Relaxed structures from a DFT study of interstitial H near the interface of Al2O3 on Al0.25Ga0.75N(0001)

They can include metastable forms and reference structures, such as a clean host or a free molecule. Learned potentials proposed many of the starting structures, and made any amorphous part.

A periodic cell (Al71Ga56H5N75O79, charge +1), relaxed in r2SCAN:
286
Lattice="11.4785 0 0 -0.4415 11.47 0 -0.3357 -0.4538 23.5157" pbc="T T T"
N 3.487 0.888 0.016
N 5.574 3.18 0.032
N 2.525 4.001 0.125
N 10.946 4.795 0.122
N 7.84 5.495 0.061
N 0.796 10.094 0.066
N 0.352 1.683 0.199
N 8.718 2.398 0.151
N 4.708 6.291 0.204
N 6.914 8.591 0.181
N 3.941 9.327 0.25
N 6.532 0.164 0.314
N 1.73 7.081 0.276
N 10.037 7.843 0.322
N 9.11 10.92 0.336
Al 5.172 1.459 0.727
Ga 2.176 2.18 0.728
Ga 7.346 3.72 0.69
Ga 10.471 3.004 0.755
Ga 4.319 4.464 0.77
Ga 1.217 5.256 0.812
Ga 9.566 6 0.814
Ga 6.536 6.763 0.783
Al 3.481 7.573 0.848
Ga 2.562 10.625 0.764
Ga 10.952 11.341 0.813
Al 8.278 0.719 0.884
Ga 0.35 8.353 0.854
Ga 8.661 9.089 0.902
Al 5.659 9.836 0.858
N 5.168 1.394 2.67
N 2.149 2.169 2.701
N 10.511 2.969 2.706
N 7.394 3.727 2.686
N 4.313 4.49 2.727
N 6.519 6.798 2.736
N 3.394 7.559 2.733
N 5.656 9.892 2.744
N 2.549 10.668 2.722
N 8.235 0.683 2.761
N 1.236 5.304 2.761
N 9.607 6.014 2.765
N 0.39 8.306 2.793
N 8.72 9.089 2.817
N 10.945 11.372 2.753
Al 6.498 0.183 3.339
Al 3.441 0.932 3.336
Ga 5.635 3.193 3.32
Ga 2.545 3.976 3.343
Ga 3.867 9.363 3.348
Ga 0.362 1.699 3.354
Ga 8.731 2.475 3.353
Ga 10.946 4.746 3.379
Ga 7.828 5.502 3.359
Ga 4.749 6.283 3.352
Al 1.679 7.045 3.376
Ga 10.065 7.806 3.383
Ga 6.947 8.579 3.405
Ga 0.805 10.115 3.396
Ga 9.159 10.891 3.392
N 6.52 0.177 5.241
N 3.406 0.895 5.254
N 0.314 1.722 5.313
N 8.784 2.476 5.313
N 5.645 3.213 5.28
N 2.546 3.976 5.297
N 10.929 4.705 5.341
N 7.811 5.544 5.313
N 4.796 6.314 5.311
N 1.667 7.035 5.275
N 10.035 7.838 5.335
N 3.841 9.386 5.301
N 0.827 10.126 5.343
N 9.172 10.838 5.346
N 6.989 8.561 5.357
Ga 8.285 0.681 5.92
Ga 5.177 1.428 5.899
Ga 2.1 2.191 5.939
Al 10.506 2.958 5.943
Ga 7.416 3.732 5.914
Ga 4.322 4.506 5.887
Ga 1.225 5.254 5.946
Ga 9.607 6.024 5.916
Al 6.531 6.806 5.907
Ga 3.432 7.58 5.914
Ga 0.349 8.326 5.932
Al 8.735 9.086 5.928
Ga 5.634 9.867 5.914
Al 2.553 10.631 5.921
Ga 11.391 -0.082 5.954
N 4.278 4.496 7.832
N 6.539 6.808 7.799
N 8.757 9.099 7.828
N 2.574 10.604 7.824
N -0.051 -0.051 7.916
N 8.29 0.708 7.883
N 5.166 1.444 7.854
N 2.065 2.228 7.921
N 10.504 2.905 7.857
N 7.443 3.699 7.871
N 1.259 5.225 7.927
N 9.624 6.011 7.862
N 3.44 7.622 7.871
N 0.355 8.315 7.884
N 5.592 9.874 7.868
Ga 5.633 3.234 8.434
Ga 4.766 6.298 8.413
Ga 6.968 8.615 8.439
Ga 6.51 0.192 8.496
Ga 3.401 0.919 8.501
Al 0.338 1.69 8.531
Al 8.755 2.45 8.456
Al 2.582 3.969 8.472
Ga 10.916 4.719 8.495
Ga 7.845 5.522 8.458
Ga 1.687 7.052 8.499
Ga 10.065 7.793 8.493
Al 3.862 9.377 8.469
Ga 0.815 10.095 8.526
Ga 9.2 10.888 8.488
N 8.786 2.472 10.345
N 4.782 6.279 10.34
N 5.609 3.267 10.378
N 2.666 3.979 10.388
N 7.821 5.533 10.414
N 10.071 7.761 10.446
N 6.949 8.692 10.384
N 3.864 9.412 10.372
N 9.223 10.892 10.44
N 6.473 0.203 10.467
N 3.374 0.885 10.477
N 0.312 1.687 10.486
N 10.89 4.698 10.475
N 1.705 7.029 10.483
N 0.858 10.046 10.497
Ga 7.41 3.713 10.905
Ga 1.249 5.199 10.879
Ga 5.128 1.507 11.014
Ga 2.095 2.228 11.049
Al 10.469 2.933 11.034
Al 4.394 4.562 10.982
Ga 6.519 6.861 10.959
Ga 3.506 7.595 10.971
Ga 8.763 9.115 10.977
Al 5.605 9.906 10.982
Ga 8.291 0.69 11.054
Ga 9.554 6.007 11.141
Ga 0.35 8.258 11.126
Al 2.56 10.598 11.109
Ga -0.048 -0.173 11.162
H 8.336 0.731 12.593
O 1.202 4.992 12.718
O 6.636 7.313 12.749
O 5.354 9.886 12.729
O 4.73 2.001 12.848
O 7.333 3.368 12.75
O 4.76 4.759 12.754
O 3.892 7.46 12.784
O 9.104 8.992 12.808
O 10.418 2.982 12.87
O 2.607 10.781 12.913
O 1.877 2.415 12.981
O 9.024 6.115 12.989
O 0.244 7.884 13.048
O -0.22 10.756 12.975
Al 8.21 7.683 13.537
Al 5.682 3.347 13.603
Al 8.768 2.83 13.717
Al 0.541 3.555 13.653
Al 5.336 8.282 13.677
Al 3.98 6.015 13.809
Al 0.866 6.382 13.765
Al 4.181 10.707 13.828
Al 10.623 9.243 13.907
Al 3.318 2.166 13.984
Al 1.162 11.18 14.178
O 8.696 1.283 14.636
O -0.329 5.342 14.583
Al 9.411 5.696 14.728
H 6.735 5.75 14.691
O 2.41 6.184 14.677
O 5.546 0.374 14.82
O 4.14 3.549 14.836
O 6.968 8.581 14.752
O 5.151 6.736 14.91
O 4.249 9.274 14.871
O 3.094 0.705 15.006
O 0.446 0.813 15.046
O 8.973 3.975 15.013
O 9.554 7.568 14.982
O 6.666 2.887 15.081
O 0.749 9.669 15.108
O 9.497 10.188 15.102
Al 10.181 0.445 15.252
Al 7.05 1.049 15.433
O 0.865 3.352 15.396
O 7.394 5.837 15.413
Al 8.035 9.542 15.838
Al 6.47 7.364 16.07
Al 7.505 4.017 16.218
Al -0.117 4.712 16.321
Al 4.511 0.763 16.357
Al 2.305 6.356 16.45
O 7.283 10.993 16.417
Al 0.566 1.918 16.55
Al 4.341 3.876 16.583
Al 3.976 9.054 16.567
O 9.643 5.664 16.744
O 2.471 8.108 16.733
O 10.324 1.257 16.784
Al 0.959 9.141 16.767
O 0.674 6.145 16.884
Al 9.647 7.445 16.915
O 6.167 1.333 17.033
O 7.956 8.124 16.961
O 3.827 2.278 17.132
O 5.948 4.423 17.216
O 5.259 7.978 17.241
O 3.252 5.124 17.28
O 10.769 8.793 17.275
O 3.933 10.678 17.301
O -0.214 3.395 17.54
O 8.498 3.659 17.67
Al 7.17 0.283 17.941
O 1.517 1.321 17.983
Al 9.634 2.355 17.962
O 1.541 9.815 18.354
Al 9.071 5.229 18.559
O 8.495 1.097 18.659
Al 3.271 2.24 18.815
O 9.717 7.074 18.81
Al 5.036 7.594 18.975
Al 10.277 9.229 18.963
Al 1.518 -0.074 19.106
Al 5.882 4.55 19.065
O 5.894 10.706 19.09
O 2.099 3.593 19.196
O 8.67 10.005 19.183
Al 4.078 10.582 19.232
O -0.638 10.929 19.185
Al 0.278 3.364 19.339
Al 2.919 5.219 19.253
O 4.639 5.919 19.284
O 1.683 6.561 19.342
O 3.714 8.746 19.261
O 3.391 0.532 19.472
O 10.57 2.052 19.489
O 4.781 3.194 19.521
O 10.643 4.834 19.46
Al 1.92 8.37 19.52
Al 9.845 0.388 19.583
O 7.527 5.114 19.56
Al -0.191 6.56 19.673
Al 7.101 9.604 19.729
O 6.489 8.011 19.795
O 0.094 8.41 19.924
O 1.572 -0.34 21.02
O 6.707 1.995 21.208
O 0.542 3.537 21.215
O 3.037 5.039 21.17
O 3.971 10.53 21.192
O 9.281 0.518 21.296
O 2.023 8.59 21.338
O 3.395 2.208 21.424
Al 5.219 2.85 21.427
O 5.785 4.683 21.403
O 10.798 6.276 21.437
O 8.93 3.763 21.465
Al 7.585 5.044 21.518
O 7.231 9.671 21.495
Al 3.171 0.381 21.56
O 8.011 6.841 21.592
O 4.805 7.557 21.576
O 10.017 9.196 21.613
Al 0.461 9.527 21.642
Al 10.585 4.458 21.734
Al 8.322 2.035 21.774
Al 2.231 3.557 21.765
Al 6.615 7.988 21.757
Al 4.458 5.81 21.859
Al 3.649 8.92 21.904
Al 9.622 7.454 22.013
Al 8.739 10.389 22.039
H 0.011 1.205 22.693
H 6.225 -0.307 22.804
H 1.359 6.648 22.771

A periodic cell (Al71Ga56H5N75O79, net moment 1 μB), relaxed in r2SCAN:
286
Lattice="11.4785 0 0 -0.4415 11.47 0 -0.3357 -0.4538 23.5157" pbc="T T T"
N 3.477 0.874 0.024
N 5.562 3.17 0.035
N 2.513 3.996 0.127
N 10.935 4.79 0.116
N 7.83 5.488 0.056
N 0.786 10.084 0.067
N 0.344 1.677 0.193
N 8.71 2.393 0.151
N 4.702 6.281 0.198
N 6.909 8.586 0.18
N 3.936 9.319 0.248
N 6.524 0.159 0.312
N 1.722 7.075 0.273
N 10.027 7.835 0.324
N 9.1 10.916 0.328
Al 5.161 1.449 0.726
Ga 2.17 2.172 0.722
Ga 10.463 3 0.747
Ga 7.337 3.715 0.682
Ga 4.308 4.458 0.765
Ga 1.206 5.25 0.805
Ga 9.554 5.993 0.807
Ga 6.529 6.756 0.774
Al 3.476 7.565 0.839
Ga 0.341 8.345 0.849
Ga 2.553 10.612 0.76
Ga 10.943 11.335 0.803
Al 8.27 0.714 0.878
Ga 8.654 9.087 0.896
Al 5.652 9.83 0.853
N 5.162 1.389 2.669
N 2.143 2.164 2.696
N 10.506 2.965 2.7
N 7.388 3.723 2.681
N 4.307 4.485 2.723
N 6.514 6.794 2.729
N 3.389 7.554 2.726
N 5.651 9.889 2.74
N 2.543 10.663 2.719
N 10.939 11.368 2.745
N 8.23 0.68 2.755
N 1.229 5.3 2.756
N 9.601 6.009 2.76
N 0.384 8.302 2.789
N 8.715 9.087 2.811
Al 6.494 0.18 3.335
Al 3.434 0.928 3.33
Ga 0.356 1.694 3.349
Ga 8.725 2.472 3.347
Ga 5.63 3.189 3.315
Ga 2.539 3.971 3.337
Ga 4.744 6.279 3.345
Ga 3.861 9.359 3.341
Ga 10.941 4.742 3.374
Ga 7.822 5.498 3.353
Al 1.675 7.041 3.369
Ga 10.059 7.802 3.375
Ga 6.942 8.576 3.397
Ga 0.799 10.112 3.39
Ga 9.154 10.889 3.386
N 6.519 0.178 5.235
N 3.403 0.895 5.247
N 0.31 1.72 5.306
N 8.782 2.474 5.306
N 5.644 3.212 5.273
N 2.543 3.973 5.289
N 10.926 4.702 5.334
N 7.809 5.542 5.307
N 4.795 6.313 5.301
N 1.665 7.034 5.265
N 10.032 7.837 5.326
N 6.987 8.56 5.348
N 3.838 9.385 5.292
N 0.823 10.127 5.335
N 9.169 10.839 5.338
Ga 8.284 0.68 5.92
Ga 5.174 1.428 5.895
Ga 2.096 2.189 5.937
Al 10.502 2.954 5.94
Ga 7.415 3.73 5.911
Ga 4.32 4.505 5.88
Ga 1.224 5.253 5.938
Ga 9.605 6.024 5.91
Al 6.529 6.805 5.901
Ga 3.43 7.579 5.906
Ga 0.348 8.326 5.922
Al 8.732 9.086 5.919
Ga 5.632 9.867 5.906
Al 2.55 10.631 5.915
Ga 11.386 -0.083 5.954
N 5.165 1.448 7.846
N 10.502 2.902 7.85
N 4.279 4.497 7.82
N 6.539 6.81 7.789
N 8.757 9.103 7.813
N 2.574 10.609 7.814
N -0.054 -0.049 7.914
N 8.292 0.709 7.88
N 2.061 2.228 7.915
N 7.446 3.698 7.866
N 1.264 5.226 7.912
N 9.627 6.014 7.853
N 3.443 7.625 7.858
N 0.359 8.319 7.868
N 5.592 9.879 7.854
Ga 5.634 3.238 8.432
Ga 4.766 6.299 8.406
Ga 6.97 8.622 8.431
Ga 6.509 0.196 8.494
Ga 3.401 0.923 8.5
Al 0.334 1.69 8.539
Al 8.757 2.449 8.464
Al 2.584 3.968 8.466
Ga 10.921 4.716 8.483
Ga 7.847 5.525 8.452
Ga 1.688 7.056 8.489
Ga 10.067 7.803 8.482
Al 3.864 9.381 8.459
Ga 0.815 10.098 8.522
Ga 9.199 10.885 8.498
N 4.781 6.28 10.328
N 8.789 2.471 10.353
N 5.612 3.277 10.369
N 2.673 3.978 10.375
N 7.829 5.541 10.4
N 10.082 7.779 10.422
N 6.949 8.706 10.366
N 3.867 9.421 10.354
N 9.221 10.886 10.445
N 6.471 0.213 10.455
N 3.376 0.894 10.47
N 0.309 1.688 10.494
N 10.905 4.692 10.451
N 1.711 7.035 10.461
N 0.861 10.052 10.485
Ga 7.413 3.722 10.906
Ga 1.259 5.204 10.862
Ga 6.52 6.871 10.94
Ga 5.132 1.518 11.016
Al 4.394 4.566 10.987
Ga 3.51 7.605 10.959
Ga 8.76 9.107 11.003
Al 5.605 9.917 10.98
Ga 8.288 0.686 11.07
Ga 2.094 2.233 11.056
Al 10.47 2.941 11.054
Ga 9.583 6.019 11.099
Ga 0.358 8.264 11.123
Al 2.563 10.603 11.096
Ga -0.05 -0.182 11.175
H 8.308 0.672 12.606
O 7.321 3.373 12.737
O 1.233 5.001 12.692
O 6.617 7.345 12.708
O 5.343 9.929 12.721
O 4.734 2.018 12.838
O 4.753 4.77 12.759
O 3.896 7.501 12.762
O 9.079 8.941 12.823
O 10.412 3.026 12.889
O 9.155 6.143 12.922
O 2.594 10.784 12.888
O 1.878 2.43 12.98
O 0.285 7.883 13.025
O -0.231 10.723 12.977
Al 8.172 7.604 13.549
Al 5.684 3.376 13.625
Al 0.551 3.595 13.671
Al 0.923 6.391 13.744
Al 5.349 8.326 13.686
Al 8.745 2.92 13.753
Al 4.04 6.069 13.795
Al 4.165 10.76 13.825
Al 10.594 9.184 13.939
Al 3.32 2.156 13.977
Al 1.153 11.147 14.171
O 8.719 1.354 14.634
O -0.249 5.313 14.567
Al 9.52 5.756 14.682
O 2.461 6.184 14.65
O 6.973 8.615 14.747
O 5.564 0.406 14.813
H 7.71 6.233 14.839
O 4.147 3.508 14.852
O 5.145 6.836 14.905
O 4.243 9.331 14.861
O 3.123 0.666 14.972
O 0.471 0.811 15.047
O 8.881 4.126 14.989
O 9.725 7.62 14.973
O 6.683 2.907 15.083
O 0.763 9.65 15.116
O 9.498 10.231 15.077
Al 10.196 0.48 15.23
Al 7.056 1.099 15.434
O 0.898 3.346 15.41
Al 8.029 9.609 15.803
Al 6.469 7.38 16.087
O 7.246 5.83 16.17
Al 7.429 4.07 16.279
Al 4.517 0.755 16.354
Al -0.062 4.746 16.351
Al 2.387 6.365 16.418
O 7.294 11.059 16.398
Al 4.002 9.074 16.549
Al 0.584 1.921 16.558
Al 4.309 3.813 16.605
O 9.793 5.7 16.745
O 2.518 8.115 16.73
O 10.338 1.276 16.774
Al 0.987 9.116 16.772
O 0.772 6.161 16.871
Al 9.656 7.483 16.885
O 8.027 8.262 16.947
O 6.143 1.339 17.039
O 3.765 2.226 17.141
O 5.869 4.181 17.338
O 3.268 5.11 17.286
O 5.276 8.033 17.263
O 10.808 8.789 17.298
O 3.929 10.681 17.311
O -0.183 3.403 17.549
O 8.533 3.678 17.652
Al 7.161 0.3 17.936
O 1.504 1.308 18.013
Al 9.64 2.365 17.955
O 1.557 9.797 18.372
Al 9.057 5.252 18.506
O 8.494 1.106 18.653
Al 3.241 2.212 18.831
O 9.7 7.102 18.822
Al 5.037 7.582 18.97
Al 10.261 9.211 18.963
Al 1.509 -0.097 19.115
Al 5.856 4.496 19.104
O 5.891 10.71 19.086
O 2.09 3.589 19.21
Al 2.905 5.216 19.246
O 8.669 10.019 19.224
Al 4.071 10.569 19.231
O -0.645 10.917 19.186
Al 0.267 3.37 19.341
O 4.63 5.908 19.302
O 3.717 8.731 19.302
O 1.667 6.555 19.362
O 3.376 0.51 19.498
O 10.566 2.052 19.489
O 10.624 4.842 19.463
Al 1.918 8.359 19.534
Al 9.84 0.386 19.577
O 4.739 3.149 19.585
O 7.518 5.094 19.56
Al -0.211 6.564 19.678
Al 7.091 9.602 19.722
O 6.484 8.006 19.802
O 0.087 8.414 19.948
O 1.556 -0.359 21.033
O 6.693 1.977 21.226
O 0.526 3.535 21.219
O 3.022 5.032 21.178
O 3.971 10.524 21.207
O 9.279 0.521 21.297
Al 5.195 2.822 21.434
O 5.778 4.664 21.399
O 10.788 6.275 21.446
O 2.017 8.575 21.355
O 3.359 2.184 21.456
O 8.919 3.752 21.469
Al 7.579 5.035 21.489
O 7.21 9.671 21.495
Al 3.156 0.362 21.561
O 8 6.834 21.595
O 4.805 7.544 21.589
O 10.001 9.186 21.628
Al 0.446 9.507 21.637
Al 10.569 4.458 21.721
Al 8.314 2.028 21.771
Al 2.215 3.55 21.761
Al 4.453 5.798 21.847
Al 6.607 7.984 21.751
Al 3.648 8.909 21.896
Al 9.608 7.449 22.014
Al 8.725 10.385 22.026
H 0.003 1.2 22.687
H 6.214 -0.312 22.802
H 1.353 6.642 22.768

A periodic cell (Al71Ga56H5N75O79, net moment 1 μB), relaxed in r2SCAN:
286
Lattice="11.4785 0 0 -0.4415 11.47 0 -0.3357 -0.4538 23.5157" pbc="T T T"
N 3.494 0.883 0.01
N 5.575 3.178 0.022
N 8.719 2.398 0.144
N 2.526 3.999 0.12
N 10.947 4.796 0.114
N 7.841 5.496 0.053
N 0.801 10.089 0.054
N 0.355 1.682 0.189
N 4.71 6.292 0.195
N 6.917 8.592 0.176
N 3.949 9.326 0.249
N 6.535 0.164 0.309
N 1.734 7.08 0.271
N 10.038 7.844 0.32
N 9.112 10.921 0.326
Al 5.174 1.458 0.726
Ga 2.179 2.176 0.725
Ga 10.473 3.004 0.75
Ga 7.347 3.721 0.687
Ga 4.32 4.463 0.767
Ga 1.218 5.255 0.809
Ga 9.567 6 0.812
Ga 6.538 6.763 0.781
Al 3.483 7.571 0.846
Ga 2.563 10.622 0.761
Ga 10.956 11.34 0.806
Al 8.281 0.72 0.879
Ga 0.353 8.351 0.852
Ga 8.664 9.091 0.9
Al 5.665 9.837 0.86
N 5.169 1.392 2.666
N 2.151 2.166 2.696
N 10.512 2.968 2.699
N 7.393 3.726 2.681
N 4.313 4.489 2.721
N 6.519 6.798 2.732
N 3.394 7.558 2.729
N 5.658 9.891 2.743
N 2.55 10.667 2.717
N 10.946 11.37 2.746
N 8.236 0.682 2.755
N 1.236 5.304 2.757
N 9.607 6.013 2.761
N 0.391 8.305 2.79
N 8.721 9.089 2.813
Al 6.5 0.182 3.339
Al 3.441 0.93 3.334
Ga 5.636 3.193 3.32
Ga 2.545 3.974 3.342
Ga 3.867 9.362 3.348
Ga 0.362 1.697 3.353
Ga 8.732 2.475 3.352
Ga 10.946 4.745 3.379
Ga 7.828 5.501 3.359
Ga 4.749 6.282 3.353
Al 1.68 7.044 3.375
Ga 10.065 7.805 3.384
Ga 6.949 8.578 3.406
Ga 0.805 10.114 3.396
Ga 9.16 10.891 3.392
N 6.521 0.174 5.239
N 3.406 0.892 5.25
N 0.311 1.72 5.311
N 8.784 2.474 5.311
N 5.646 3.211 5.279
N 2.545 3.974 5.295
N 10.926 4.703 5.339
N 7.811 5.542 5.314
N 4.796 6.313 5.311
N 1.665 7.035 5.272
N 10.034 7.836 5.335
N 3.841 9.385 5.299
N 0.826 10.125 5.342
N 9.171 10.835 5.345
N 6.989 8.559 5.357
Ga 8.285 0.679 5.923
Ga 5.176 1.425 5.899
Ga 2.099 2.189 5.939
Al 10.504 2.956 5.945
Ga 7.417 3.73 5.916
Ga 4.32 4.504 5.889
Ga 1.223 5.253 5.946
Ga 9.607 6.023 5.921
Al 6.531 6.804 5.909
Ga 3.429 7.579 5.915
Ga 0.347 8.325 5.936
Al 8.734 9.084 5.931
Ga 5.633 9.865 5.916
Al 2.552 10.629 5.922
Ga 11.388 -0.084 5.958
N 4.273 4.493 7.836
N 6.538 6.805 7.8
N 8.754 9.096 7.831
N 2.572 10.603 7.825
N -0.055 -0.052 7.92
N 8.288 0.705 7.886
N 5.162 1.44 7.854
N 2.061 2.225 7.923
N 10.5 2.903 7.859
N 7.444 3.697 7.874
N 1.255 5.224 7.926
N 9.623 6.009 7.869
N 3.436 7.623 7.873
N 0.349 8.314 7.89
N 5.589 9.872 7.871
Ga 5.633 3.228 8.43
Ga 4.762 6.298 8.408
Ga 6.966 8.613 8.442
Ga 6.507 0.19 8.498
Ga 3.397 0.917 8.506
Al 0.333 1.69 8.534
Al 8.754 2.446 8.461
Al 2.572 3.966 8.471
Ga 10.915 4.717 8.506
Ga 7.845 5.52 8.466
Ga 1.681 7.049 8.503
Ga 10.06 7.791 8.505
Al 3.859 9.377 8.47
Ga 0.812 10.094 8.531
Ga 9.197 10.884 8.495
N 4.776 6.279 10.337
N 8.784 2.465 10.352
N 5.61 3.257 10.375
N 2.656 3.977 10.387
N 7.819 5.531 10.426
N 6.942 8.688 10.39
N 3.862 9.413 10.377
N 9.219 10.883 10.448
N 6.469 0.201 10.471
N 3.37 0.882 10.487
N 0.305 1.685 10.489
N 10.888 4.695 10.494
N 1.697 7.028 10.49
N 10.062 7.758 10.463
N 0.857 10.046 10.505
Ga 7.409 3.708 10.907
Al 4.387 4.551 10.948
Ga 1.244 5.199 10.894
Ga 5.124 1.502 11.024
Al 10.465 2.93 11.043
Ga 6.514 6.857 10.956
Ga 3.497 7.595 10.96
Ga 8.755 9.11 10.994
Al 5.603 9.907 10.976
Ga 8.288 0.682 11.061
Ga 2.086 2.225 11.051
Ga 0.343 8.259 11.134
Al 2.557 10.596 11.118
Ga -0.051 -0.174 11.167
Ga 9.548 6.004 11.171
H 8.32 0.706 12.598
O 4.728 4.739 12.721
O 1.226 5.012 12.749
O 5.357 9.877 12.73
O 7.328 3.364 12.753
O 6.613 7.31 12.757
O 3.88 7.449 12.788
O 9.066 8.982 12.835
O 4.729 2.002 12.865
O 10.415 2.985 12.881
O 2.612 10.767 12.928
O 1.867 2.423 12.987
O 8.998 6.109 13.026
O -0.228 10.752 12.987
O 0.22 7.898 13.065
Al 5.682 3.357 13.6
Al 8.189 7.653 13.56
Al 5.34 8.279 13.646
Al 8.765 2.853 13.727
Al 0.532 3.564 13.665
Al 3.847 5.945 13.719
Al 0.807 6.394 13.792
Al 4.183 10.681 13.838
Al 10.603 9.24 13.914
Al 3.31 2.175 13.986
Al 1.156 11.187 14.184
O 8.68 1.298 14.631
O -0.378 5.345 14.593
H 5.946 6.023 14.653
O 2.377 6.221 14.69
O 5.542 0.35 14.827
O 4.102 3.587 14.826
Al 9.329 5.701 14.8
O 5.14 6.555 14.849
O 6.959 8.532 14.804
O 4.277 9.21 14.868
O 3.089 0.715 15.014
O 0.444 0.835 15.045
O 8.962 3.967 15.04
O 9.571 7.593 15.011
O 6.631 2.904 15.092
O 0.773 9.687 15.126
O 9.505 10.217 15.1
Al 10.177 0.476 15.241
Al 7.033 1.079 15.431
O 0.87 3.375 15.406
O 7.437 5.863 15.555
Al 8.052 9.572 15.83
Al 7.464 4.107 16.201
Al 6.671 7.347 16.192
Al -0.126 4.735 16.328
Al 4.5 0.76 16.355
O 7.276 11.008 16.405
Al 2.3 6.369 16.463
Al 0.562 1.936 16.554
Al 4.321 3.878 16.58
Al 4.023 9.03 16.576
O 2.503 8.113 16.748
O 10.315 1.283 16.776
O 9.702 5.679 16.793
Al 0.997 9.166 16.779
O 0.671 6.175 16.882
Al 9.717 7.465 16.924
O 6.146 1.331 17.035
O 8.048 8.219 17.021
O 3.812 2.279 17.128
O 5.907 4.409 17.238
O 5.303 7.907 17.211
O 3.237 5.131 17.285
O 10.818 8.815 17.297
O 3.95 10.66 17.284
O -0.214 3.411 17.544
O 8.478 3.687 17.663
Al 7.164 0.289 17.932
O 1.509 1.327 17.989
Al 9.61 2.378 17.95
O 1.575 9.829 18.37
O 8.486 1.106 18.647
Al 9.072 5.236 18.555
Al 3.275 2.243 18.819
O 9.74 7.115 18.834
Al 5.055 7.573 18.969
Al 10.28 9.226 18.982
Al 1.522 -0.067 19.111
Al 5.881 4.537 19.069
O 5.896 10.701 19.078
O 2.098 3.595 19.195
O 3.74 8.734 19.227
O 8.678 10.027 19.198
Al 4.08 10.576 19.221
O -0.632 10.934 19.188
Al 0.272 3.368 19.336
Al 2.917 5.219 19.255
O 4.638 5.911 19.294
O 1.688 6.567 19.341
O 3.402 0.533 19.459
O 10.554 2.065 19.478
O 4.779 3.184 19.53
O 10.642 4.848 19.469
Al 1.942 8.374 19.519
Al 9.843 0.396 19.57
O 7.524 5.13 19.558
Al -0.181 6.572 19.686
Al 7.108 9.608 19.723
O 6.506 8.01 19.777
O 0.12 8.428 19.941
O 1.584 -0.341 21.017
O 6.709 1.994 21.201
O 0.54 3.536 21.209
O 3.034 5.037 21.169
O 3.978 10.525 21.178
O 9.282 0.524 21.287
O 2.05 8.59 21.333
O 3.39 2.203 21.419
Al 5.22 2.844 21.431
O 5.787 4.678 21.397
O 10.809 6.284 21.444
O 8.929 3.767 21.458
Al 7.586 5.047 21.518
O 7.228 9.673 21.488
Al 3.178 0.377 21.56
O 8.016 6.844 21.588
O 4.818 7.557 21.563
O 10.014 9.196 21.602
Al 0.473 9.52 21.631
Al 10.585 4.463 21.728
Al 8.324 2.037 21.769
Al 2.228 3.554 21.762
Al 6.623 7.989 21.757
Al 4.461 5.809 21.852
Al 3.667 8.921 21.91
Al 9.625 7.458 22.014
Al 8.741 10.393 22.028
H 0.014 1.204 22.683
H 6.229 -0.307 22.799
H 1.363 6.646 22.766
